Relaxed structures: Pnma ZrPtGe(001) on Fm-3m Au(110)

3 cells of ZrPtGe(001) on 7 of Au(110), with [010] along [001]; the film is strained by +3.4% and +1.6% in the plane and −1.8% along its normal. The learned potential PET-MAD placed the film on the substrate, for up to three pairs of terminations. DFT then relaxed up to 6 Å on each side of the interface, with the rest of the substrate held and the rest of the film rigid, and the same atoms of each slab alone.

The interface (56 Au, 18 Ge, 18 Pt and 18 Zr atoms), relaxed in r2SCAN+rVV10:
110
Lattice="0 4.1116 0 -20.3515 0 0 0 0 35.84" pbc="T T F"
Au -18.892 2.052 7.11
Au -15.984 2.052 7.11
Au -13.077 2.052 7.11
Au -10.17 2.052 7.11
Au -7.262 2.052 7.11
Au -4.355 2.052 7.11
Au -1.448 2.052 7.11
Au -20.347 4.108 8.369
Au -17.44 4.108 8.369
Au -14.532 4.108 8.369
Au -11.625 4.108 8.369
Au -8.717 4.108 8.369
Au -5.81 4.108 8.369
Au -2.903 4.108 8.369
Au -18.894 2.054 9.953
Au -15.986 2.054 9.953
Au -13.079 2.054 9.953
Au -10.172 2.054 9.953
Au -7.264 2.054 9.953
Au -4.357 2.054 9.953
Au -1.45 2.054 9.953
Au -17.443 0.001 11.367
Au -14.535 0.001 11.367
Au -11.628 0.001 11.367
Au -8.72 0.001 11.367
Au -5.813 0.001 11.367
Au -2.906 0.001 11.367
Au 0.002 0.001 11.367
Au -4.357 2.057 12.708
Au -7.291 2.055 12.814
Au -1.346 2.056 12.845
Au -18.867 2.057 12.898
Au -15.972 2.056 12.908
Au -13.141 2.055 12.868
Au -10.222 2.054 12.864
Au -2.767 0 14.187
Au -11.698 4.108 14.243
Au -17.419 0 14.289
Au -8.775 4.107 14.284
Au -5.871 4.11 14.293
Au -20.265 0 14.411
Au -14.537 4.11 14.424
Au -4.275 2.055 15.37
Au -10.09 2.048 15.749
Au -7.339 2.052 15.656
Au -1.478 2.055 15.8
Au -15.937 2.054 15.886
Au -13.02 2.052 15.89
Au -18.97 2.055 15.964
Au -3.397 0.001 17.087
Au -17.455 4.111 17.091
Au -11.356 4.103 17.056
Au -0.419 0 17.407
Au -14.383 4.109 17.441
Au -8.36 4.107 17.474
Au -5.567 2.062 17.647
Pt -10.244 2.038 18.695
Pt -16.9 2.056 18.804
Pt -3.149 2.056 18.872
Ge -14.272 2.055 19.006
Ge -0.62 2.057 18.964
Ge -7.603 2.055 19.066
Zr -18.907 0.002 19.532
Zr -12.292 0.004 19.597
Zr -5.416 0.004 19.573
Zr -8.888 0 20.491
Zr -2.018 0.001 20.476
Zr -15.639 4.111 20.487
Ge -17.534 2.057 21.138
Ge -10.794 2.06 21.074
Ge -3.972 2.058 21.151
Pt -20.154 2.058 21.388
Pt -13.412 2.058 21.43
Pt -6.633 2.058 21.435
Pt -18.207 0.002 22.398
Pt -11.432 0.005 22.394
Pt -4.664 0.003 22.394
Ge -14.063 0.002 22.814
Ge -7.29 0.002 22.81
Ge -0.469 0.002 22.804
Zr -15.932 2.057 23.329
Zr -9.173 2.057 23.304
Zr -2.348 2.057 23.333
Zr -19.331 2.058 24.299
Zr -12.547 2.058 24.299
Zr -5.763 2.058 24.299
Ge -17.451 0 24.815
Ge -10.667 0 24.815
Ge -3.883 0 24.815
Pt -14.824 0.001 25.22
Pt -8.04 0.001 25.22
Pt -1.257 0.001 25.22
Pt -16.8 2.055 26.155
Pt -10.016 2.055 26.155
Pt -3.232 2.055 26.155
Ge -14.199 2.056 26.496
Ge -7.416 2.056 26.496
Ge -0.632 2.056 26.496
Zr -18.914 0.003 27.245
Zr -12.13 0.003 27.245
Zr -5.346 0.003 27.245
Zr -15.68 0.008 28.047
Zr -8.896 0.008 28.047
Zr -2.112 0.008 28.047
Pt -20.042 2.05 28.705
Ge -17.451 2.06 28.717
Pt -13.258 2.05 28.705
Ge -10.667 2.06 28.717
Pt -6.474 2.05 28.705
Ge -3.883 2.06 28.717

The strained slab of Pnma ZrPtGe(001) alone (18 Ge, 18 Pt and 18 Zr atoms), relaxed in r2SCAN+rVV10:
54
Lattice="0 4.1116 0 -20.3515 0 0 0 0 23.04" pbc="T T F"
Pt -16.621 2.07 6.615
Ge -14.041 2.065 6.636
Pt -9.841 2.052 6.615
Ge -7.261 2.055 6.637
Pt -3.049 2.063 6.614
Ge -0.471 2.058 6.637
Zr -18.99 0.001 7.278
Zr -12.206 0.009 7.277
Zr -5.427 0 7.279
Zr -15.501 0.008 8.145
Zr -8.72 0 8.145
Zr -1.934 0.003 8.145
Ge -17.536 2.058 8.831
Ge -10.754 2.063 8.832
Ge -3.969 2.056 8.829
Pt -20.127 2.059 9.154
Pt -13.344 2.06 9.153
Pt -6.56 2.059 9.154
Pt -18.158 0.002 10.101
Pt -11.375 0.007 10.101
Pt -4.59 0.001 10.101
Ge -14.008 0.004 10.524
Ge -7.225 0.003 10.523
Ge -0.44 0.003 10.523
Zr -15.896 2.059 11.02
Zr -9.112 2.059 11.02
Zr -2.329 2.059 11.019
Zr -19.284 2.06 12.011
Zr -12.5 2.06 12.011
Zr -5.716 2.06 12.011
Ge -17.404 0.002 12.526
Ge -10.62 0.002 12.526
Ge -3.836 0.002 12.526
Pt -14.777 0.003 12.932
Pt -7.993 0.003 12.932
Pt -1.209 0.003 12.932
Pt -16.753 2.057 13.867
Pt -9.969 2.057 13.867
Pt -3.185 2.057 13.867
Ge -14.152 2.058 14.207
Ge -7.368 2.058 14.207
Ge -0.584 2.058 14.207
Zr -18.866 0.005 14.957
Zr -12.083 0.005 14.957
Zr -5.299 0.005 14.957
Zr -15.632 0.009 15.758
Zr -8.848 0.009 15.758
Zr -2.065 0.009 15.758
Pt -19.994 2.052 16.416
Ge -17.404 2.062 16.429
Pt -13.21 2.052 16.416
Ge -10.62 2.062 16.429
Pt -6.427 2.052 16.416
Ge -3.836 2.062 16.429

The interface (56 Au, 18 Ge, 18 Pt and 18 Zr atoms), relaxed in r2SCAN+rVV10:
110
Lattice="0 4.1116 0 -20.3515 0 0 0 0 35.84" pbc="T T F"
Au -18.892 2.052 6.933
Au -15.984 2.052 6.933
Au -13.077 2.052 6.933
Au -10.17 2.052 6.933
Au -7.262 2.052 6.933
Au -4.355 2.052 6.933
Au -1.448 2.052 6.933
Au -20.347 4.108 8.191
Au -17.44 4.108 8.191
Au -14.532 4.108 8.191
Au -11.625 4.108 8.191
Au -8.717 4.108 8.191
Au -5.81 4.108 8.191
Au -2.903 4.108 8.191
Au -18.894 2.054 9.775
Au -15.986 2.054 9.775
Au -13.079 2.054 9.775
Au -10.172 2.054 9.775
Au -7.264 2.054 9.775
Au -4.357 2.054 9.775
Au -1.45 2.054 9.775
Au -17.443 0.001 11.19
Au -14.535 0.001 11.19
Au -11.628 0.001 11.19
Au -8.72 0.001 11.19
Au -5.813 0.001 11.19
Au -2.906 0.001 11.19
Au 0.002 0.001 11.19
Au -16.012 2.056 12.541
Au -1.467 2.057 12.533
Au -12.977 2.058 12.711
Au -10.224 2.062 12.716
Au -7.299 2.062 12.708
Au -4.486 2.059 12.738
Au -18.833 2.058 12.818
Au -14.328 0.002 13.966
Au -8.791 0.007 14.008
Au -3.279 0.003 14.125
Au -0.064 0.002 14.059
Au -6.023 0.011 14.261
Au -17.522 0.002 14.38
Au -11.575 0.012 14.43
Au -15.721 2.059 15.174
Au -1.866 2.059 15.162
Au -9.87 2.067 15.691
Au -19.451 2.06 15.835
Au -6.197 2.07 16.112
Au -12.65 2.071 16.155
Au -8.056 0.014 16.616
Au -14.626 0.01 16.729
Au -1.054 0.005 16.764
Au -3.693 2.083 17.154
Au -17.241 2.095 17.33
Au -12.143 0.018 18.001
Au -5.55 0.021 18.015
Au -19.02 0.035 18.082
Ge -9.653 0.02 18.49
Ge -2.851 0.025 18.527
Ge -16.345 0.032 18.579
Zr -7.685 2.075 18.847
Zr -14.347 2.076 18.874
Zr -0.828 2.074 18.881
Zr -10.968 2.075 19.901
Zr -4.255 2.078 19.983
Zr -17.809 2.081 20.065
Ge -19.753 0.02 20.511
Ge -12.93 0.02 20.462
Ge -6.199 0.02 20.467
Pt -15.52 0.02 20.904
Pt -8.756 0.02 20.872
Pt -1.983 0.02 20.87
Pt -13.562 2.076 21.8
Pt -6.793 2.076 21.801
Pt -0.02 2.075 21.82
Ge -9.437 2.076 22.217
Ge -2.653 2.076 22.231
Ge -16.184 2.076 22.256
Zr -11.33 0.021 22.733
Zr -4.559 0.021 22.742
Zr -18.101 0.021 22.77
Zr -14.675 0.02 23.711
Zr -7.907 0.02 23.693
Zr -1.125 0.02 23.701
Ge -19.546 2.079 24.244
Ge -12.762 2.079 24.244
Ge -5.978 2.079 24.244
Pt -16.97 2.072 24.616
Pt -10.186 2.072 24.616
Pt -3.402 2.072 24.616
Pt -19.061 0.025 25.764
Pt -12.277 0.025 25.764
Pt -5.493 0.025 25.764
Ge -16.443 0.017 25.887
Ge -9.659 0.017 25.887
Ge -2.876 0.017 25.887
Zr -14.479 2.078 26.458
Zr -7.696 2.078 26.458
Zr -0.912 2.078 26.458
Zr -17.682 2.075 27.594
Zr -10.899 2.075 27.594
Zr -4.115 2.075 27.594
Pt -15.582 0.03 28.151
Pt -8.798 0.03 28.151
Pt -2.014 0.03 28.151
Ge -19.442 0.018 28.347
Ge -12.659 0.018 28.347
Ge -5.875 0.018 28.347
Pt -13.785 2.076 28.921
Pt -7.002 2.076 28.921
Pt -0.218 2.076 28.921

The strained slab of Pnma ZrPtGe(001) alone (18 Ge, 18 Pt and 18 Zr atoms), relaxed in r2SCAN+rVV10:
54
Lattice="0 4.1116 0 -20.3515 0 0 0 0 24" pbc="T T F"
Ge -16.37 0.025 6.835
Ge -9.586 0.025 6.834
Ge -2.803 0.025 6.835
Zr -14.623 2.08 7.429
Zr -7.84 2.08 7.428
Zr -1.056 2.08 7.428
Zr -17.747 2.08 8.19
Zr -10.964 2.08 8.19
Zr -4.18 2.08 8.19
Ge -19.701 0.024 8.499
Ge -12.917 0.024 8.498
Ge -6.134 0.024 8.5
Pt -15.534 0.025 9.277
Pt -8.751 0.025 9.277
Pt -1.967 0.025 9.277
Pt -13.566 2.08 10.097
Pt -6.782 2.08 10.097
Pt 0.002 2.08 10.097
Ge -16.263 2.081 10.527
Ge -9.48 2.081 10.527
Ge -2.696 2.081 10.527
Zr -18.191 0.025 10.944
Zr -11.408 0.025 10.943
Zr -4.623 0.025 10.944
Zr -14.701 0.024 12.003
Zr -7.917 0.024 12.003
Zr -1.133 0.024 12.003
Ge -19.566 2.082 12.523
Ge -12.782 2.082 12.523
Ge -5.998 2.082 12.523
Pt -16.99 2.076 12.895
Pt -10.206 2.076 12.895
Pt -3.422 2.076 12.895
Pt -19.081 0.028 14.044
Pt -12.297 0.028 14.044
Pt -5.513 0.028 14.044
Ge -16.463 0.02 14.166
Ge -9.68 0.02 14.166
Ge -2.896 0.02 14.166
Zr -14.499 2.081 14.738
Zr -7.716 2.081 14.738
Zr -0.932 2.081 14.738
Zr -17.703 2.078 15.873
Zr -10.919 2.078 15.873
Zr -4.135 2.078 15.873
Pt -15.602 0.033 16.431
Pt -8.818 0.033 16.431
Pt -2.034 0.033 16.431
Ge -19.462 0.022 16.626
Ge -12.679 0.022 16.626
Ge -5.895 0.022 16.626
Pt -13.805 2.079 17.2
Pt -7.022 2.079 17.2
Pt -0.238 2.079 17.2

The interface (56 Au, 18 Ge, 18 Pt and 18 Zr atoms), relaxed in r2SCAN+rVV10:
110
Lattice="0 4.1116 0 -20.3515 0 0 0 0 35.84" pbc="T T F"
Au -18.892 2.052 6.868
Au -15.984 2.052 6.868
Au -13.077 2.052 6.868
Au -10.17 2.052 6.868
Au -7.262 2.052 6.868
Au -4.355 2.052 6.868
Au -1.448 2.052 6.868
Au -20.347 4.108 8.127
Au -17.44 4.108 8.127
Au -14.532 4.108 8.127
Au -11.625 4.108 8.127
Au -8.717 4.108 8.127
Au -5.81 4.108 8.127
Au -2.903 4.108 8.127
Au -18.894 2.054 9.711
Au -15.986 2.054 9.711
Au -13.079 2.054 9.711
Au -10.172 2.054 9.711
Au -7.264 2.054 9.711
Au -4.357 2.054 9.711
Au -1.45 2.054 9.711
Au -17.443 0.001 11.125
Au -14.535 0.001 11.125
Au -11.628 0.001 11.125
Au -8.72 0.001 11.125
Au -5.813 0.001 11.125
Au -2.906 0.001 11.125
Au 0.002 0.001 11.125
Au -7.291 2.057 12.527
Au -18.844 2.057 12.641
Au -13.087 2.057 12.612
Au -10.252 2.057 12.635
Au -4.308 2.057 12.582
Au -1.429 2.057 12.61
Au -16.028 2.057 12.656
Au -8.799 0.001 13.922
Au -5.788 0.001 13.904
Au -20.307 0.001 13.99
Au -14.577 0.002 13.967
Au -2.894 0 14.089
Au -17.429 0.001 14.228
Au -11.631 0.002 14.169
Au -7.274 2.057 15.311
Au -13.087 2.058 15.48
Au -4.34 2.054 15.523
Au -1.595 2.057 15.533
Au -18.933 2.057 15.629
Au -10.298 2.059 15.701
Au -16.145 2.057 15.768
Au -8.591 0.003 16.648
Au -14.546 0.002 16.697
Au -5.842 0 16.668
Au -0.313 0.001 16.733
Au -3.241 4.104 17.295
Au -17.49 0 17.498
Au -11.101 0.005 17.604
Pt -13.277 2.057 18.288
Pt -6.713 2.056 18.332
Pt -19.83 2.057 18.369
Pt -15.316 0.001 19.213
Pt -1.5 0.001 19.237
Pt -8.581 0.001 19.259
Ge -5.819 0.001 19.367
Ge -19.3 0.001 19.527
Ge -12.745 0.001 19.507
Zr -3.682 2.055 19.643
Zr -17.233 2.057 19.754
Zr -10.573 2.058 19.768
Zr -14.079 2.056 21.014
Zr -7.343 2.057 20.989
Zr -0.484 2.056 21
Ge -2.421 0 21.498
Ge -15.97 0.001 21.555
Ge -9.234 0.002 21.571
Pt -5.017 0.001 21.724
Pt -18.54 0.001 21.849
Pt -11.824 0.001 21.794
Pt -16.637 2.057 22.802
Pt -9.887 2.057 22.807
Pt -3.085 2.056 22.776
Ge -19.214 2.056 23.238
Ge -12.44 2.056 23.24
Ge -5.643 2.056 23.198
Zr -14.333 4.11 23.727
Zr -7.549 4.11 23.727
Zr -0.765 4.11 23.727
Zr -17.796 0.002 24.759
Zr -11.012 0.002 24.759
Zr -4.228 0.002 24.759
Ge -15.881 2.058 25.198
Ge -9.098 2.058 25.198
Ge -2.314 2.058 25.198
Pt -19.978 2.061 25.639
Pt -13.194 2.061 25.639
Pt -6.411 2.061 25.639
Pt -15.197 0.002 26.455
Pt -8.413 0.002 26.455
Pt -1.629 0.002 26.455
Ge -19.319 0.003 27.217
Ge -12.535 0.003 27.217
Ge -5.751 0.003 27.217
Zr -17.38 2.061 27.555
Zr -10.596 2.061 27.555
Zr -3.813 2.061 27.555
Zr -14.261 2.062 28.287
Zr -7.477 2.062 28.287
Zr -0.693 2.062 28.287
Ge -15.997 0.007 28.94
Ge -9.213 0.007 28.94
Ge -2.43 0.007 28.94

The strained slab of Pnma ZrPtGe(001) alone (18 Ge, 18 Pt and 18 Zr atoms), relaxed in r2SCAN+rVV10:
54
Lattice="0 4.1116 0 -20.3515 0 0 0 0 24" pbc="T T F"
Pt -20.187 2.057 6.767
Pt -13.403 2.059 6.767
Pt -6.62 2.056 6.767
Ge -19.053 0.001 7.363
Ge -12.269 0.003 7.363
Ge -5.485 0 7.363
Pt -15.208 0.005 7.527
Pt -8.424 0.001 7.527
Pt -1.64 0.004 7.527
Zr -17.264 2.056 8.121
Zr -10.481 2.058 8.121
Zr -3.697 2.055 8.121
Zr -14.061 2.056 9.229
Zr -7.277 2.057 9.229
Zr -0.493 2.056 9.229
Ge -9.249 0.002 9.805
Ge -16.034 4.111 9.805
Ge -2.466 4.111 9.805
Pt -18.663 0.001 9.959
Pt -11.88 0.001 9.959
Pt -5.096 0.001 9.959
Pt -16.637 2.055 11.08
Pt -9.853 2.058 11.079
Pt -3.069 2.055 11.08
Ge -19.202 2.056 11.481
Ge -12.418 2.056 11.481
Ge -5.634 2.056 11.481
Zr -14.332 4.109 11.988
Zr -7.548 4.109 11.988
Zr -0.764 4.109 11.988
Zr -17.795 0.002 13.019
Zr -11.011 0.002 13.019
Zr -4.227 0.002 13.019
Ge -15.88 2.057 13.458
Ge -9.097 2.057 13.458
Ge -2.313 2.057 13.458
Pt -19.977 2.061 13.899
Pt -13.193 2.061 13.899
Pt -6.409 2.061 13.899
Pt -15.196 0.002 14.715
Pt -8.412 0.002 14.715
Pt -1.628 0.002 14.715
Ge -19.318 0.003 15.477
Ge -12.534 0.003 15.477
Ge -5.75 0.003 15.477
Zr -17.379 2.061 15.815
Zr -10.595 2.061 15.815
Zr -3.812 2.061 15.815
Zr -14.26 2.062 16.547
Zr -7.476 2.062 16.547
Zr -0.692 2.062 16.547
Ge -15.996 0.007 17.2
Ge -9.212 0.007 17.2
Ge -2.429 0.007 17.2
